Relaxed surfaces of La2WO6 (Ccce)

Miller indices refer to the conventional cell with roughly a = 5.8 Å, b = 16.1 Å, c = 5.8 Å. A slab's termination, or an adsorbate's site, needn't be the most stable one. Unless it was free, the lattice is the bulk crystal's, which may come from another functional.

A (131) slab (16 La, 48 O and 8 W atoms), relaxed in r2SCAN with the first 32 atoms held:
72
Lattice="8.1907 0 0 2.0572 10.1402 0 0 0 28.3501" pbc="T T F"
O 6.113 0.714 11.75
O 3.43 4.272 11.86
O 8.85 4.276 11.855
O 2.044 6.922 12.132
La 4.089 1.714 12.482
La 8.184 1.714 12.482
W 2.044 5.178 12.546
W 6.14 5.178 12.546
La 4.095 8.642 12.61
La 8.191 8.642 12.61
O 6.141 3.435 12.96
O 4.754 6.084 13.232
O 7.525 6.08 13.237
O 2.072 9.643 13.341
O 6.119 9.613 13.38
O 2.037 2.632 14.013
O 2.045 5.243 14.337
O 4.068 8.373 15.009
O 8.212 8.402 14.97
O 4.748 1.795 15.113
O 7.519 1.791 15.118
O 6.133 4.441 15.39
La 2.044 9.374 15.74
La 6.14 9.374 15.74
W 2.038 2.697 15.804
W 6.133 2.697 15.804
La 4.089 6.161 15.868
La 8.184 6.161 15.868
O 2.039 0.954 16.218
O 3.424 3.599 16.495
O 8.843 3.603 16.49
O 6.161 7.162 16.6
O 2.072 8.442 7.737
O 2.052 3.178 8.624
O 6.132 3.221 8.565
O 7.523 6.621 8.716
O 4.742 6.668 8.737
O 6.154 9.272 8.664
La 4.082 4.202 9.226
La 8.191 4.151 9.223
W 6.153 7.581 9.307
W 2.055 7.808 9.349
La 2.098 0.966 9.399
La 6.088 0.971 9.392
O 2.053 5.99 9.432
O 8.163 1.844 10.05
O 4.117 1.936 10.095
O 8.822 8.623 10.104
O 3.441 8.652 10.147
O 6.139 5.105 10.765
O 6.148 7.781 11.107
O 2.068 0.808 11.71
O 2.015 7.067 16.64
O 6.125 0.094 17.243
O 6.134 2.77 17.585
O 2.699 9.363 18.203
O 5.509 9.393 18.246
O 8.156 5.939 18.255
O 4.11 6.032 18.3
O 2.03 1.885 18.918
W 2.028 0.067 19.001
W 6.12 0.294 19.043
La 1.985 6.909 18.951
La 6.185 6.904 18.958
La 4.083 3.724 19.127
La 8.191 3.674 19.124
O 7.531 1.207 19.613
O 4.75 1.254 19.634
O 2.031 4.697 19.727
O 8.177 8.743 19.686
O 6.142 4.654 19.785
O 4.067 9.573 20.613

A (111) slab (12 La, 36 O and 6 W atoms), relaxed in r2SCAN with the first 18 atoms held:
54
Lattice="8.1907 0 0 -2.0445 8.3234 0 0 0 26.824" pbc="T T F"
O 6.126 4.54 11.789
La 2.032 0.19 12.115
La 6.127 0.19 12.115
O 2.031 6.743 12.349
O -0.04 1.385 12.443
O 4.104 1.397 12.396
O 0.646 4.2 13.13
O 3.417 4.199 13.135
W 2.032 5.301 13.412
W 6.127 5.301 13.412
O -0.678 6.401 13.694
O 4.742 6.403 13.689
O 2.053 0.893 14.381
O 6.1 0.881 14.428
O 6.128 3.859 14.475
La -0.019 2.089 14.709
La 4.076 2.089 14.709
O 2.033 6.061 15.035
O 2.056 6.414 7.728
O 6.11 7.436 8.19
La 1.965 0.968 8.324
La 6.202 1.004 8.317
O 4.068 1.846 8.409
O 0.005 2.067 8.422
O -0.681 5.149 9.307
O 4.699 5.126 9.308
W 6.101 6.194 9.5
W 2.064 6.424 9.46
O 0.646 7.465 9.866
O 3.479 7.481 9.864
O 2.037 4.777 10.206
O 2.002 1.868 10.412
O 6.158 1.916 10.369
La 4.063 3.05 10.612
La 0.001 3.12 10.664
O 6.131 7.157 11.031
O 2.028 3.445 15.793
La -0.032 7.482 16.16
La 4.096 7.552 16.212
O 0.011 0.41 16.412
O 4.045 0.362 16.455
O 6.122 5.825 16.618
O -0.678 3.137 16.958
O 4.68 3.121 16.96
W 2.058 4.407 17.324
W 6.095 4.177 17.364
O 0.65 5.452 17.517
O 3.46 5.476 17.516
O 2.008 0.211 18.402
O 6.136 0.432 18.415
La 0.047 1.31 18.5
La 4.002 1.275 18.507
O 2.049 3.166 18.634
O 6.103 4.187 19.096

A (132) slab (20 La, 60 O and 10 W atoms), relaxed in r2SCAN with the first 36 atoms held:
90
Lattice="10.3468 0 0 3.8628 11.2037 0 0 0 28.4248" pbc="T T F"
La 3.812 9.666 12.416
La 1.073 2.102 12.507
O 9.256 3.076 12.489
W 2.443 5.884 12.462
O 6.014 8.678 12.489
O 11.081 6.415 12.562
O 4.939 4.36 12.743
O 3.716 1.625 12.938
O 9.745 9.118 12.971
O 11.783 10.773 13.119
O 3.603 7.062 13.152
O 2.379 4.327 13.347
O 6.584 2.272 13.528
O 1.304 0.009 13.601
W 4.876 2.803 13.629
O 8.409 5.611 13.601
La 6.245 6.585 13.583
La 7.369 10.225 13.674
O 10.88 2.517 14.824
La 8.678 3.504 14.75
La 9.802 7.144 14.842
O 7.638 8.118 14.824
W 11.171 10.926 14.796
O 5.6 0.253 14.897
O 3.321 9.402 15.078
O 4.263 2.956 15.306
O 12.444 6.667 15.273
O 8.468 0.901 15.487
O 6.302 4.611 15.453
O 11.108 9.369 15.682
La 0.764 0.423 15.918
O 10.032 5.051 15.936
O 4.966 7.314 15.862
O 6.79 10.653 15.936
La 1.888 4.063 16.009
W 3.257 7.845 15.963
O 13.532 9.771 7.963
O 11.218 2.711 8.166
O 11.911 5.567 8.316
O 3.847 0.125 8.569
La 3.196 7.811 8.926
La 0.424 0.142 8.953
O 3.486 3.566 9.05
W 1.743 3.97 9.058
O 5.237 6.764 9.055
La 5.459 4.661 10.078
W 3.939 0.742 10.19
O 4.642 9.351 10.194
O 7.575 3.678 10.256
La 6.674 8.238 10.255
O 2.279 1.38 10.447
O 9.387 7.898 10.403
O 5.279 1.92 10.533
O 10.466 10.595 10.512
O 11.28 4.018 10.699
O 3.065 5.726 10.804
O 9.856 0.597 11.051
O 12.17 8.486 11.137
O 7.827 10.449 11.189
La 7.748 1.64 11.282
O 6.854 6.209 11.305
W 10.444 9.023 11.303
La 9.028 5.141 11.36
La 4.436 0.886 17.143
W 5.603 4.705 17.122
O 9.193 7.52 17.119
La 7.019 8.588 17.065
O 8.219 3.28 17.236
O 3.877 5.243 17.288
O 2.328 1.928 17.374
O 12.982 8.003 17.621
O 4.767 9.711 17.725
O 6.905 0.605 17.892
O 5.58 3.134 17.913
O 9.905 1.145 17.978
O 6.66 5.831 18.022
W 8.245 1.783 18.235
O 11.405 4.378 18.231
La 9.373 5.491 18.17
O 8.472 10.051 18.169
La 10.587 9.068 18.347
O 10.809 6.965 19.37
W 3.957 9.758 19.367
O 12.56 10.163 19.375
La 1.413 2.383 19.472
La 2.504 5.918 19.499
O 8.337 2.401 19.856
O 4.135 8.162 20.108
O 4.829 11.018 20.258
O 2.514 3.958 20.462

A (130) slab (12 La, 36 O and 6 W atoms), relaxed in r2SCAN with the first 20 atoms held:
54
Lattice="5.7962 0 0 0 11.8509 0 0 0 28.4897" pbc="T T F"
O 1.92 7.28 11.76
O 0.978 5.051 12.79
O 3.877 8.718 13.095
La 2.898 11.247 13.183
O 1.415 1.3 13.26
O 4.313 1.3 13.26
La 2.898 3.204 13.337
W 2.898 7.225 13.26
O 3.877 5.733 13.424
O 0.978 9.4 13.73
O 1.92 7.171 14.76
O 4.818 10.837 15.065
La 0 1.516 15.153
O 1.483 3.42 15.23
O 4.381 3.42 15.23
W 0 9.345 15.23
La 0 5.323 15.307
O 4.818 7.853 15.394
O 1.92 11.519 15.699
O 0.978 9.29 16.73
O 1.721 2.158 8.272
O 3.452 4.446 8.851
W 2.884 2.828 9.374
La 2.916 7.027 9.431
O 1.586 8.823 9.363
O 4.278 8.86 9.391
La 2.993 10.73 9.441
O 4.123 1.499 9.465
O 0.998 5.269 9.876
O 1.996 2.829 10.962
O 4.75 6.644 11.125
La 0.045 9.106 11.096
O 1.504 11.11 11.154
O 4.787 3.669 11.314
W 5.78 5.16 11.298
O 4.39 11.017 11.279
La 5.786 1.16 11.364
La 2.908 3.56 17.126
O 3.907 1.051 17.176
O 4.305 5.553 17.211
W 2.915 11.41 17.191
O 1.394 5.46 17.335
La 2.853 7.464 17.393
O 3.944 9.926 17.364
O 0.902 1.89 17.528
O 1.9 11.302 18.614
O 4.572 3.22 19.025
La 5.702 5.84 19.049
W 0.014 1.891 19.116
O 1.312 7.748 19.126
O 4.416 7.71 19.099
La 5.778 9.543 19.059
O 5.242 0.273 19.638
O 1.177 2.561 20.217
